Relaxed structures from a DFT study of Sb on N's site in GaN (P63mc)

They can include metastable forms and reference structures, such as a clean host or a free molecule. Learned potentials proposed many of the starting structures, and made any amorphous part.

A periodic cell (Ga150N149Sb, charge +2, net moment 2 μB), relaxed in HSE06:
300
Lattice="15.9242 0 0 -7.9621 13.7908 0 0 0 15.534" pbc="T T T"
Ga 0 1.817 0
Ga 3.178 1.839 0.002
Ga 12.745 1.84 0.002
Ga -1.629 4.505 0.007
Ga 1.629 4.504 0.007
Ga -3.185 7.338 0.018
Ga 3.185 7.336 0.018
Ga 6.375 7.347 -0.001
Ga 9.55 7.348 -0.001
Ga -4.857 10.124 0.006
Ga 4.858 10.124 0.007
Ga 7.962 10.116 0.001
Ga -6.383 12.876 0
Ga -0.001 12.909 0.017
Ga 6.383 12.876 0
Ga -3.247 12.967 0.008
Ga 3.246 12.967 0.008
Ga 0.002 6.941 0.127
Ga -1.963 10.386 0.16
Ga 1.968 10.386 0.163
N 6.367 1.843 1.95
N 9.557 1.843 1.95
N 4.776 4.596 1.949
N 11.148 4.596 1.949
N 6.37 7.356 1.95
N 9.554 7.356 1.95
N 0 1.83 1.951
N 3.182 1.835 1.953
N 12.742 1.835 1.953
N -1.596 4.581 1.958
N 1.596 4.58 1.959
N 7.962 4.599 1.95
N 0 7.299 2.021
N -3.18 7.354 1.965
N 3.18 7.354 1.965
N -4.782 10.114 1.954
N -1.629 10.143 2.017
N 1.629 10.142 2.018
N 4.781 10.113 1.954
N 7.962 10.114 1.95
N -6.372 12.869 1.951
N -3.191 12.881 1.958
N 0 12.877 1.966
N 3.19 12.88 1.958
N 6.371 12.869 1.951
Ga 1.591 0.916 2.593
Ga 4.775 0.935 2.599
Ga 7.962 0.942 2.591
Ga 11.149 0.934 2.599
Ga 14.333 0.916 2.593
Ga 0 3.662 2.596
Ga 3.193 3.668 2.597
Ga 6.371 3.683 2.589
Ga 9.553 3.683 2.589
Ga 12.73 3.668 2.597
Ga -1.62 6.403 2.635
Ga 1.62 6.403 2.636
Ga 4.788 6.428 2.59
Ga 7.962 6.434 2.59
Ga 11.137 6.428 2.59
Ga -3.221 9.175 2.635
Ga -0.001 9.182 2.577
Ga 3.221 9.174 2.636
Ga 6.38 9.189 2.595
Ga 9.544 9.189 2.595
Ga -4.785 11.957 2.596
Ga -1.596 12.002 2.643
Ga 1.595 12.002 2.644
Ga 4.785 11.957 2.597
Ga 7.962 11.952 2.592
N 1.593 0.918 4.542
N 4.778 0.923 4.544
N 7.962 0.927 4.54
N 11.146 0.923 4.544
N 14.331 0.917 4.542
N 0 3.672 4.543
N 3.189 3.675 4.544
N 6.37 3.68 4.54
N 9.554 3.68 4.54
N 12.735 3.675 4.544
N 4.782 6.433 4.539
N 7.962 6.436 4.54
N 11.142 6.433 4.539
N 0 9.193 4.53
N 6.371 9.192 4.542
N 9.552 9.193 4.541
N -4.779 11.953 4.542
N 4.778 11.952 4.542
N 7.962 11.95 4.541
N -1.599 6.428 4.571
N 1.599 6.428 4.571
N -3.19 9.191 4.568
N 3.19 9.191 4.569
N -1.593 11.961 4.574
N 1.593 11.961 4.574
Ga 0 1.832 5.179
Ga 3.183 1.837 5.181
Ga 6.369 1.846 5.18
Ga 9.555 1.846 5.18
Ga 12.741 1.837 5.181
Ga -1.594 4.579 5.183
Ga 1.594 4.579 5.184
Ga 4.781 4.595 5.18
Ga 7.962 4.598 5.177
Ga 11.143 4.595 5.179
Ga -3.199 7.345 5.187
Ga 3.199 7.345 5.187
Ga 0 7.352 5.184
Ga 6.373 7.353 5.179
Ga 9.551 7.353 5.179
Ga -4.791 10.119 5.183
Ga -1.592 10.113 5.185
Ga 1.591 10.113 5.186
Ga 4.79 10.119 5.184
Ga 7.962 10.114 5.18
Ga -6.374 12.872 5.179
Ga -3.199 12.882 5.186
Ga 0 12.893 5.191
Ga 3.198 12.882 5.186
Ga 6.373 12.872 5.179
N 0 1.834 7.129
N 3.183 1.837 7.13
N 6.369 1.842 7.131
N 9.555 1.842 7.131
N 12.741 1.837 7.13
N -1.593 4.584 7.128
N 1.593 4.584 7.128
N 4.778 4.596 7.13
N 7.962 4.598 7.129
N 11.146 4.596 7.13
N -3.195 7.349 7.128
N 3.195 7.349 7.129
N 0 7.357 7.148
N 6.371 7.355 7.13
N 9.553 7.355 7.13
N -4.787 10.118 7.129
N -1.59 10.112 7.15
N 1.59 10.112 7.15
N 4.786 10.118 7.129
N 7.962 10.114 7.129
N -6.372 12.871 7.129
N -3.195 12.877 7.13
N 0 12.885 7.131
N 3.194 12.877 7.13
N 6.371 12.871 7.129
Ga -1.61 6.419 7.738
Ga 1.61 6.419 7.739
Ga -3.206 9.186 7.74
Ga 3.206 9.186 7.74
Ga -1.597 11.975 7.74
Ga 1.596 11.975 7.741
Ga 1.591 0.918 7.764
Ga 4.776 0.927 7.765
Ga 7.962 0.933 7.77
Ga 11.148 0.927 7.765
Ga 14.332 0.918 7.764
Ga 0 3.668 7.765
Ga 3.19 3.672 7.764
Ga 6.371 3.68 7.766
Ga 9.553 3.68 7.766
Ga 12.734 3.673 7.764
Ga 4.787 6.43 7.768
Ga 7.962 6.434 7.765
Ga 11.137 6.43 7.768
Ga 0 9.192 7.771
Ga 6.376 9.192 7.765
Ga 9.548 9.192 7.765
Ga -4.784 11.955 7.766
Ga 4.784 11.955 7.766
Ga 7.962 11.952 7.764
N 1.592 0.918 9.716
N 4.777 0.928 9.716
N 7.962 0.927 9.722
N 11.147 0.928 9.716
N 14.332 0.918 9.716
N 0 3.673 9.716
N 3.192 3.673 9.715
N 6.371 3.68 9.718
N 9.553 3.68 9.718
N 12.732 3.673 9.715
N -1.621 6.41 9.689
N 1.621 6.41 9.689
N 4.781 6.434 9.721
N 7.962 6.435 9.718
N 11.143 6.434 9.721
N -3.218 9.181 9.691
N 3.218 9.181 9.692
N 6.376 9.191 9.717
N 9.548 9.191 9.717
N -4.779 11.953 9.718
N -1.598 11.989 9.691
N 1.598 11.989 9.692
N 4.779 11.953 9.718
N 7.962 11.952 9.717
N 0 9.192 9.805
Ga 0 7.246 10.241
Ga -1.682 10.167 10.24
Ga 1.681 10.166 10.24
Ga 3.182 1.837 10.348
Ga 12.742 1.838 10.348
Ga -1.601 4.572 10.347
Ga 1.6 4.572 10.347
Ga -3.194 7.347 10.347
Ga 3.194 7.347 10.347
Ga -4.8 10.117 10.348
Ga 4.8 10.117 10.348
Ga 7.962 10.115 10.349
Ga -3.201 12.891 10.347
Ga 0 12.887 10.347
Ga 3.2 12.891 10.347
Ga 0 1.832 10.351
Ga 6.369 1.846 10.353
Ga 9.555 1.846 10.353
Ga 4.781 4.594 10.353
Ga 7.962 4.598 10.352
Ga 11.143 4.594 10.353
Ga 6.374 7.352 10.353
Ga 9.55 7.353 10.353
Ga -6.374 12.873 10.351
Ga 6.374 12.873 10.351
N 0 7.281 12.213
Ga -0.001 9.19 12.185
N -1.651 10.152 12.217
N 1.649 10.152 12.219
N 0 1.832 12.304
N 3.18 1.836 12.299
N 6.37 1.843 12.306
N 9.554 1.843 12.306
N 12.743 1.837 12.299
N -1.594 4.583 12.3
N 1.593 4.582 12.3
N 4.776 4.6 12.307
N 7.962 4.6 12.305
N 11.148 4.6 12.307
N -3.176 7.359 12.31
N 3.176 7.358 12.31
N 6.368 7.355 12.307
N 9.556 7.355 12.307
N -4.784 10.116 12.305
N 4.783 10.116 12.305
N 7.962 10.115 12.302
N -6.372 12.871 12.305
N -3.193 12.881 12.301
N 0 12.87 12.31
N 3.193 12.881 12.302
N 6.371 12.87 12.305
Ga 1.592 0.918 12.938
Ga 4.773 0.934 12.933
Ga 7.962 0.932 12.943
Ga 11.15 0.934 12.933
Ga 14.332 0.918 12.938
Ga 0 3.664 12.939
Ga 3.191 3.669 12.935
Ga 6.372 3.683 12.941
Ga 9.552 3.683 12.941
Ga 12.733 3.669 12.935
Ga -1.603 6.408 12.934
Ga 1.603 6.408 12.935
Ga 4.78 6.434 12.944
Ga 7.962 6.434 12.941
Ga 11.144 6.434 12.944
Ga -3.202 9.195 12.923
Ga 3.202 9.194 12.923
Ga 6.378 9.191 12.932
Ga 9.546 9.191 12.932
Ga -4.784 11.958 12.938
Ga -1.604 11.979 12.93
Ga 1.603 11.979 12.93
Ga 4.783 11.958 12.938
Ga 7.962 11.952 12.938
Sb 0 9.192 14.739
N 1.594 0.915 14.894
N 7.962 0.937 14.898
N 14.329 0.915 14.894
N 4.768 0.965 14.885
N 11.155 0.964 14.885
N 0 3.654 14.898
N 3.212 3.652 14.886
N 6.374 3.689 14.893
N 9.551 3.689 14.893
N 12.713 3.652 14.886
N -1.645 6.327 14.896
N 1.647 6.323 14.896
N 4.775 6.441 14.898
N 7.962 6.437 14.893
N 11.15 6.441 14.898
N -3.236 9.2 14.896
N 3.236 9.199 14.896
N 6.391 9.185 14.887
N 9.533 9.185 14.887
N 7.962 11.948 14.893
N -4.784 11.958 14.899
N 4.783 11.958 14.899
N -1.651 12.073 14.894
N 1.649 12.07 14.895
Ga 6.37 1.859 15.532
Ga 9.554 1.859 15.532
Ga 4.783 4.596 15.531
Ga 7.962 4.602 15.532
Ga 11.141 4.597 15.531

A periodic cell (Ga150N149Sb, charge +2, net moment 2 μB), relaxed in HSE06:
300
Lattice="15.9242 0 0 -7.9621 13.7908 0 0 0 15.534" pbc="T T T"
Ga -0.001 1.824 0
Ga 3.18 1.837 0.001
Ga 6.373 1.85 -0.001
Ga 9.549 1.85 -0.001
Ga 12.742 1.837 0.001
Ga -1.629 4.516 0.005
Ga 1.626 4.516 0.005
Ga 4.787 4.595 -0.001
Ga 7.961 4.597 -0.001
Ga 11.134 4.595 -0.001
Ga -3.2 7.347 0.022
Ga 3.197 7.347 0.022
Ga 6.375 7.346 -0.001
Ga 9.546 7.346 -0.001
Ga -4.866 10.123 0.005
Ga 4.863 10.123 0.005
Ga 7.961 10.117 0.001
Ga -6.384 12.879 0
Ga -3.239 12.942 0.005
Ga -0.001 12.887 0.022
Ga 3.236 12.942 0.005
Ga 6.381 12.879 0
Ga -0.001 6.9 0.218
Ga -1.988 10.341 0.217
Ga 1.985 10.34 0.219
N 3.181 1.837 1.95
N 6.367 1.84 1.95
N 9.555 1.84 1.95
N 12.741 1.837 1.95
N 4.776 4.595 1.95
N 11.145 4.595 1.95
N 6.37 7.356 1.95
N 9.551 7.356 1.95
N 7.961 10.116 1.95
N -0.001 1.837 1.95
N -1.597 4.59 1.954
N 1.595 4.59 1.954
N 7.961 4.597 1.951
N -3.185 7.356 1.969
N 3.183 7.356 1.969
N -4.786 10.114 1.954
N 4.784 10.114 1.954
N -6.373 12.873 1.95
N -3.19 12.878 1.954
N -0.001 12.871 1.969
N 3.188 12.878 1.954
N 6.37 12.873 1.95
N -0.001 7.293 2.066
N -1.647 10.144 2.065
N 1.645 10.144 2.066
Ga 1.59 0.919 2.593
Ga 4.774 0.933 2.597
Ga 7.961 0.937 2.594
Ga 11.148 0.933 2.597
Ga 14.332 0.919 2.593
Ga -0.001 3.667 2.597
Ga 3.194 3.669 2.597
Ga 6.371 3.679 2.591
Ga 9.55 3.679 2.591
Ga 12.728 3.669 2.597
Ga 4.791 6.427 2.594
Ga 7.961 6.432 2.591
Ga 11.13 6.427 2.594
Ga -0.001 9.194 2.59
Ga 6.381 9.189 2.597
Ga 9.54 9.189 2.597
Ga -4.787 11.957 2.597
Ga 4.785 11.957 2.597
Ga 7.961 11.954 2.593
Ga -1.637 6.404 2.659
Ga 1.634 6.404 2.659
Ga -3.235 9.172 2.659
Ga 3.233 9.173 2.659
Ga -1.6 12.005 2.659
Ga 1.597 12.006 2.659
N 1.591 0.92 4.541
N 4.776 0.923 4.542
N 7.961 0.928 4.54
N 11.146 0.923 4.542
N 14.33 0.92 4.541
N -0.001 3.675 4.542
N 3.187 3.675 4.542
N 6.369 3.678 4.54
N 9.552 3.678 4.54
N 12.735 3.675 4.542
N 4.783 6.432 4.54
N 7.961 6.435 4.54
N 11.138 6.432 4.54
N -0.001 9.194 4.538
N 6.372 9.192 4.542
N 9.55 9.192 4.542
N -4.781 11.954 4.542
N 4.778 11.954 4.542
N 7.961 11.952 4.541
N -1.605 6.427 4.583
N 1.603 6.427 4.583
N -3.2 9.188 4.582
N 3.197 9.188 4.583
N -1.595 11.967 4.582
N 1.593 11.967 4.583
Ga -0.001 1.834 5.181
Ga 3.182 1.838 5.182
Ga 6.368 1.844 5.182
Ga 9.554 1.844 5.182
Ga 12.739 1.838 5.182
Ga -1.596 4.577 5.191
Ga 1.594 4.577 5.191
Ga 4.78 4.594 5.182
Ga 7.961 4.597 5.18
Ga 11.141 4.594 5.182
Ga -3.206 7.343 5.199
Ga 3.204 7.343 5.199
Ga -0.001 7.352 5.187
Ga 6.373 7.353 5.182
Ga 9.548 7.353 5.182
Ga -4.797 10.121 5.191
Ga -1.596 10.115 5.186
Ga 1.594 10.115 5.187
Ga 4.794 10.121 5.191
Ga 7.961 10.115 5.182
Ga -6.375 12.874 5.181
Ga -3.202 12.883 5.191
Ga -0.001 12.895 5.199
Ga 3.199 12.883 5.191
Ga 6.373 12.874 5.181
N -0.001 1.836 7.13
N 3.182 1.838 7.131
N 6.368 1.841 7.132
N 9.554 1.841 7.132
N 12.739 1.838 7.131
N -1.594 4.582 7.132
N 1.592 4.582 7.132
N 4.777 4.595 7.132
N 7.961 4.597 7.131
N 11.144 4.595 7.132
N -3.199 7.348 7.133
N 3.197 7.348 7.133
N -0.001 7.352 7.139
N 6.37 7.355 7.132
N 9.551 7.355 7.132
N -4.792 10.12 7.132
N -1.596 10.115 7.139
N 1.594 10.115 7.139
N 4.789 10.12 7.132
N 7.961 10.115 7.131
N -6.374 12.873 7.13
N -3.199 12.879 7.132
N -0.001 12.887 7.133
N 3.196 12.879 7.132
N 6.371 12.873 7.13
Ga -1.61 6.421 7.74
Ga 1.607 6.421 7.74
Ga -3.207 9.187 7.74
Ga 3.204 9.188 7.74
Ga -1.599 11.973 7.74
Ga 1.596 11.973 7.74
Ga 1.59 0.919 7.766
Ga 4.774 0.926 7.769
Ga 7.961 0.932 7.773
Ga 11.147 0.926 7.769
Ga 14.331 0.919 7.766
Ga -0.001 3.669 7.769
Ga 3.189 3.673 7.769
Ga 6.37 3.679 7.768
Ga 9.551 3.679 7.768
Ga 12.733 3.673 7.769
Ga 4.787 6.43 7.773
Ga 7.961 6.434 7.768
Ga 11.135 6.43 7.773
Ga -0.001 9.194 7.757
Ga 6.375 9.192 7.769
Ga 9.546 9.192 7.769
Ga -4.786 11.956 7.769
Ga 4.783 11.956 7.769
Ga 7.961 11.953 7.766
N 1.59 0.919 9.719
N 4.775 0.927 9.72
N 7.961 0.926 9.724
N 11.146 0.927 9.72
N 14.331 0.919 9.719
N -0.001 3.675 9.721
N 3.189 3.674 9.72
N 6.37 3.678 9.72
N 9.552 3.678 9.72
N 12.732 3.673 9.72
N -1.622 6.414 9.684
N 1.619 6.414 9.684
N 4.781 6.433 9.724
N 7.961 6.434 9.72
N 11.14 6.433 9.724
N -3.22 9.181 9.684
N -0.002 9.194 9.741
N 3.216 9.181 9.684
N 6.375 9.191 9.72
N 9.546 9.191 9.72
N -4.781 11.953 9.721
N -1.599 11.988 9.684
N 1.596 11.987 9.684
N 4.778 11.953 9.721
N 7.961 11.953 9.719
Ga -0.001 7.279 10.233
Ga -1.66 10.152 10.232
Ga 1.657 10.151 10.233
Ga -1.6 4.582 10.346
Ga 1.597 4.582 10.346
Ga -3.193 7.351 10.34
Ga 3.19 7.351 10.341
Ga -4.795 10.115 10.346
Ga 4.792 10.115 10.346
Ga -3.196 12.884 10.346
Ga -0.001 12.879 10.34
Ga 3.193 12.884 10.346
Ga -0.001 1.835 10.352
Ga 3.181 1.838 10.35
Ga 6.368 1.844 10.354
Ga 9.553 1.844 10.354
Ga 12.74 1.838 10.35
Ga 4.78 4.595 10.354
Ga 7.961 4.597 10.353
Ga 11.141 4.595 10.354
Ga 6.372 7.353 10.354
Ga 9.549 7.353 10.354
Ga 7.961 10.116 10.35
Ga -6.375 12.874 10.352
Ga 6.372 12.874 10.352
N -0.001 7.276 12.175
N -1.663 10.153 12.174
N 1.659 10.153 12.175
N -0.001 1.836 12.307
N 3.181 1.838 12.304
N 6.371 1.839 12.309
N 9.551 1.839 12.309
N 12.74 1.838 12.304
N -1.597 4.588 12.305
N 1.594 4.588 12.305
N 4.777 4.599 12.309
N 7.961 4.597 12.306
N 11.144 4.599 12.309
N -3.178 7.36 12.309
N 3.175 7.36 12.31
N 6.367 7.353 12.309
N 9.554 7.353 12.309
Ga -0.003 9.194 12.338
N -4.788 10.116 12.305
N 4.785 10.115 12.305
N 7.961 10.116 12.304
N -6.373 12.873 12.307
N -3.193 12.879 12.305
N -0.001 12.862 12.309
N 3.19 12.878 12.305
N 6.37 12.873 12.307
Ga 1.591 0.919 12.938
Ga 4.775 0.928 12.93
Ga 7.961 0.92 12.941
Ga 11.147 0.928 12.93
Ga 14.331 0.919 12.938
Ga -0.001 3.67 12.934
Ga 3.191 3.672 12.93
Ga 6.371 3.679 12.94
Ga 9.55 3.679 12.94
Ga 12.731 3.672 12.93
Ga -1.589 6.425 12.91
Ga 1.587 6.425 12.91
Ga 4.776 6.436 12.941
Ga 7.961 6.432 12.94
Ga 11.145 6.436 12.941
Ga -3.194 9.203 12.909
Ga 3.191 9.203 12.91
Ga 6.376 9.191 12.93
Ga 9.545 9.191 12.93
Ga -4.785 11.956 12.934
Ga -1.606 11.954 12.909
Ga 1.603 11.954 12.91
Ga 4.782 11.956 12.934
Ga 7.961 11.952 12.938
Sb -0.001 9.194 14.77
N 1.592 0.92 14.894
N 4.774 0.947 14.886
N 7.961 0.916 14.899
N 11.148 0.947 14.886
N 14.329 0.92 14.894
N -0.001 3.67 14.898
N 3.206 3.662 14.886
N 6.373 3.68 14.894
N 9.549 3.68 14.894
N 12.715 3.662 14.886
N -1.621 6.381 14.894
N 1.619 6.381 14.894
N 4.773 6.438 14.899
N 7.961 6.431 14.894
N 11.149 6.438 14.899
N -3.247 9.198 14.894
N 3.245 9.198 14.894
N 6.393 9.182 14.886
N 9.528 9.182 14.886
N -4.785 11.956 14.898
N -1.627 12.003 14.894
N 1.625 12.003 14.894
N 4.783 11.956 14.898
N 7.961 11.951 14.894

A periodic cell (Ga150N149Sb, charge +1, net moment 1 μB), relaxed in HSE06:
300
Lattice="15.9242 0 0 -7.9621 13.7908 0 0 0 15.534" pbc="T T T"
Ga -0.003 1.822 0
Ga 3.18 1.837 0.002
Ga 12.743 1.841 0
Ga -1.619 4.529 0.003
Ga 1.635 4.503 0.005
Ga 3.19 7.335 0.011
Ga -3.176 7.36 0.014
Ga -4.849 10.125 0.003
Ga 4.864 10.119 0.003
Ga 7.965 10.116 0
Ga -6.386 12.877 0
Ga -0.015 12.887 0.011
Ga 3.232 12.946 0.002
Ga 6.378 12.876 0
Ga -3.245 12.958 0.005
Ga 0.047 6.957 0.171
Ga 1.983 10.341 0.194
Ga -1.914 10.358 0.172
N 6.366 1.842 1.95
N 9.555 1.842 1.95
N 4.778 4.594 1.95
N 11.148 4.597 1.95
N 6.373 7.355 1.95
N 9.554 7.357 1.95
N -0.003 1.832 1.952
N 3.179 1.836 1.954
N 12.739 1.836 1.951
N -1.598 4.582 1.956
N 1.598 4.578 1.96
N 7.963 4.598 1.951
N -3.18 7.358 1.966
N 3.183 7.351 1.965
N -4.793 10.117 1.956
N 1.642 10.143 2.049
N 4.784 10.112 1.954
N 7.959 10.116 1.951
N -6.377 12.873 1.952
N -3.199 12.887 1.96
N -0.005 12.873 1.965
N 3.187 12.879 1.954
N 6.368 12.871 1.951
N 0.004 7.28 2.064
N -1.655 10.156 2.064
Ga 1.589 0.918 2.593
Ga 4.772 0.934 2.598
Ga 7.96 0.935 2.589
Ga 11.147 0.932 2.595
Ga 14.33 0.917 2.592
Ga -0.001 3.666 2.595
Ga 3.194 3.667 2.598
Ga 6.372 3.68 2.589
Ga 9.554 3.681 2.589
Ga 12.731 3.669 2.595
Ga -1.623 6.404 2.642
Ga 1.627 6.398 2.649
Ga 4.789 6.427 2.589
Ga 7.964 6.434 2.589
Ga 11.14 6.432 2.588
Ga -3.228 9.184 2.642
Ga -0.014 9.186 2.566
Ga 3.225 9.169 2.646
Ga 6.38 9.189 2.595
Ga 9.543 9.192 2.595
Ga -4.788 11.958 2.595
Ga -1.608 12.002 2.65
Ga 1.591 12 2.646
Ga 4.781 11.955 2.594
Ga 7.959 11.953 2.592
N 1.591 0.919 4.543
N 4.776 0.926 4.545
N 7.962 0.929 4.538
N 11.145 0.923 4.542
N 14.329 0.918 4.542
N -0.001 3.673 4.543
N 3.189 3.674 4.545
N 6.371 3.679 4.54
N 9.554 3.679 4.54
N 12.734 3.674 4.543
N 4.785 6.431 4.538
N 7.962 6.435 4.54
N 11.139 6.432 4.538
N -0.002 9.193 4.527
N 6.372 9.192 4.542
N 9.549 9.192 4.543
N -4.782 11.954 4.543
N 4.777 11.953 4.541
N 7.959 11.951 4.542
N -1.606 6.425 4.576
N 1.606 6.424 4.58
N -3.201 9.188 4.576
N 3.196 9.187 4.574
N -1.597 11.971 4.58
N 1.592 11.966 4.574
Ga -0.002 1.834 5.18
Ga 3.182 1.838 5.183
Ga 6.369 1.845 5.181
Ga 9.554 1.844 5.18
Ga 12.739 1.838 5.182
Ga -1.596 4.58 5.187
Ga 1.594 4.578 5.188
Ga 4.781 4.594 5.181
Ga 7.962 4.598 5.178
Ga 11.143 4.596 5.18
Ga -3.202 7.346 5.19
Ga 3.202 7.343 5.192
Ga -0.001 7.352 5.173
Ga 6.374 7.353 5.18
Ga 9.551 7.354 5.18
Ga -4.794 10.12 5.186
Ga -1.596 10.115 5.173
Ga 1.59 10.112 5.175
Ga 4.791 10.119 5.186
Ga 7.961 10.114 5.181
Ga -6.375 12.873 5.18
Ga -3.201 12.883 5.188
Ga -0.002 12.894 5.192
Ga 3.196 12.881 5.186
Ga 6.371 12.873 5.18
N -0.002 1.835 7.13
N 3.182 1.838 7.132
N 6.369 1.842 7.132
N 9.555 1.842 7.131
N 12.739 1.838 7.131
N -1.594 4.583 7.13
N 1.593 4.582 7.131
N 4.779 4.596 7.132
N 7.962 4.598 7.13
N 11.146 4.597 7.131
N -3.197 7.349 7.128
N 3.198 7.348 7.129
N 0 7.352 7.129
N 6.372 7.355 7.131
N 9.553 7.355 7.131
N -4.791 10.12 7.13
N -1.596 10.116 7.129
N 1.595 10.115 7.13
N 4.788 10.119 7.129
N 7.961 10.114 7.131
N -6.374 12.873 7.13
N -3.198 12.88 7.13
N 0 12.887 7.129
N 3.195 12.879 7.129
N 6.37 12.872 7.13
Ga -1.606 6.424 7.738
Ga 1.605 6.423 7.737
Ga -3.203 9.189 7.738
Ga -0.002 9.193 7.749
Ga 3.201 9.188 7.738
Ga -1.598 11.971 7.737
Ga 1.595 11.971 7.738
Ga 1.59 0.919 7.766
Ga 4.775 0.926 7.768
Ga 7.961 0.93 7.772
Ga 11.147 0.925 7.768
Ga 14.331 0.919 7.766
Ga -0.001 3.67 7.768
Ga 3.189 3.674 7.768
Ga 6.371 3.679 7.768
Ga 9.554 3.68 7.768
Ga 12.735 3.674 7.768
Ga 4.786 6.431 7.772
Ga 7.963 6.435 7.768
Ga 11.14 6.432 7.772
Ga 6.374 9.192 7.768
Ga 9.549 9.193 7.768
Ga -4.785 11.956 7.768
Ga 4.782 11.955 7.768
Ga 7.961 11.953 7.766
N 1.591 0.919 9.717
N 4.776 0.927 9.718
N 7.962 0.926 9.723
N 11.147 0.927 9.719
N 14.331 0.919 9.718
N -0.001 3.675 9.718
N 3.191 3.674 9.718
N 6.372 3.68 9.72
N 9.554 3.68 9.72
N 12.734 3.675 9.719
N -1.618 6.416 9.681
N 1.619 6.415 9.68
N 4.782 6.433 9.723
N 7.963 6.436 9.72
N 11.144 6.435 9.723
N -3.215 9.183 9.681
N -0.001 9.194 9.723
N 3.215 9.181 9.681
N 6.375 9.191 9.719
N 9.549 9.192 9.719
N -4.781 11.954 9.718
N -1.598 11.987 9.68
N 1.596 11.986 9.681
N 4.778 11.953 9.719
N 7.961 11.953 9.718
Ga 0.001 7.288 10.242
Ga -1.65 10.149 10.241
Ga 1.649 10.146 10.236
Ga -1.597 4.587 10.348
Ga 1.598 4.585 10.347
Ga -3.186 7.355 10.344
Ga 3.188 7.352 10.343
Ga -4.788 10.115 10.348
Ga 4.789 10.114 10.346
Ga -3.193 12.883 10.347
Ga -0.002 12.877 10.343
Ga 3.19 12.882 10.346
Ga -0.001 1.836 10.353
Ga 3.182 1.838 10.351
Ga 6.369 1.843 10.355
Ga 9.554 1.844 10.355
Ga 12.741 1.839 10.351
Ga 4.78 4.595 10.355
Ga 7.963 4.598 10.354
Ga 11.145 4.597 10.355
Ga 6.373 7.353 10.355
Ga 9.553 7.355 10.355
Ga 7.962 10.115 10.351
Ga -6.373 12.873 10.353
Ga 6.371 12.873 10.353
N 0.005 7.277 12.174
N -1.658 10.158 12.173
N 1.663 10.155 12.17
N -0.002 1.835 12.306
N 3.18 1.837 12.301
N 6.371 1.84 12.309
N 9.553 1.842 12.308
N 12.741 1.839 12.303
N -1.593 4.589 12.303
N 1.596 4.584 12.3
N 4.779 4.599 12.309
N 7.964 4.599 12.306
N 11.149 4.602 12.309
N -3.172 7.363 12.309
N 3.178 7.359 12.309
N 6.371 7.353 12.308
N 9.559 7.355 12.309
N -4.785 10.118 12.303
N 4.786 10.115 12.303
N 7.963 10.116 12.303
N -6.374 12.873 12.306
N -3.195 12.882 12.3
N -0.001 12.865 12.308
N 3.19 12.88 12.303
N 6.37 12.872 12.306
Ga 0.004 9.197 12.402
Ga 1.591 0.919 12.939
Ga 4.773 0.929 12.935
Ga 7.962 0.92 12.943
Ga 11.148 0.929 12.931
Ga 14.331 0.919 12.939
Ga 0.001 3.671 12.938
Ga 3.19 3.671 12.935
Ga 6.373 3.68 12.942
Ga 9.555 3.682 12.942
Ga 12.737 3.675 12.934
Ga -1.58 6.428 12.924
Ga 1.588 6.421 12.928
Ga 4.777 6.436 12.943
Ga 7.965 6.435 12.942
Ga 11.154 6.441 12.944
Ga -3.185 9.209 12.923
Ga 3.187 9.202 12.914
Ga 6.378 9.191 12.931
Ga 9.551 9.194 12.934
Ga -4.783 11.958 12.938
Ga -1.608 11.957 12.928
Ga 1.6 11.951 12.914
Ga 4.78 11.955 12.935
Ga 7.961 11.952 12.939
Sb -0.01 9.19 14.809
N 1.59 0.918 14.895
N 7.965 0.926 14.899
N 14.327 0.916 14.894
N 4.766 0.964 14.886
N 11.151 0.952 14.886
N 3.216 3.647 14.886
N 0.001 3.658 14.899
N 6.379 3.684 14.895
N 9.555 3.685 14.895
N 12.721 3.661 14.888
N 1.66 6.313 14.895
N -1.613 6.366 14.898
N 4.783 6.436 14.899
N 7.969 6.434 14.895
N 11.158 6.443 14.9
N -3.253 9.212 14.898
N 3.259 9.196 14.893
N 6.399 9.183 14.886
N 9.531 9.187 14.888
N -4.794 11.963 14.898
N 1.631 12.019 14.893
N 4.782 11.955 14.898
N 7.957 11.95 14.894
N -1.665 12.074 14.894
Ga 6.37 1.85 15.53
Ga 9.551 1.853 15.531
Ga 4.786 4.593 15.53
Ga 7.966 4.6 15.532
Ga 11.144 4.601 15.531
Ga 6.379 7.346 15.531
Ga 9.556 7.352 15.531
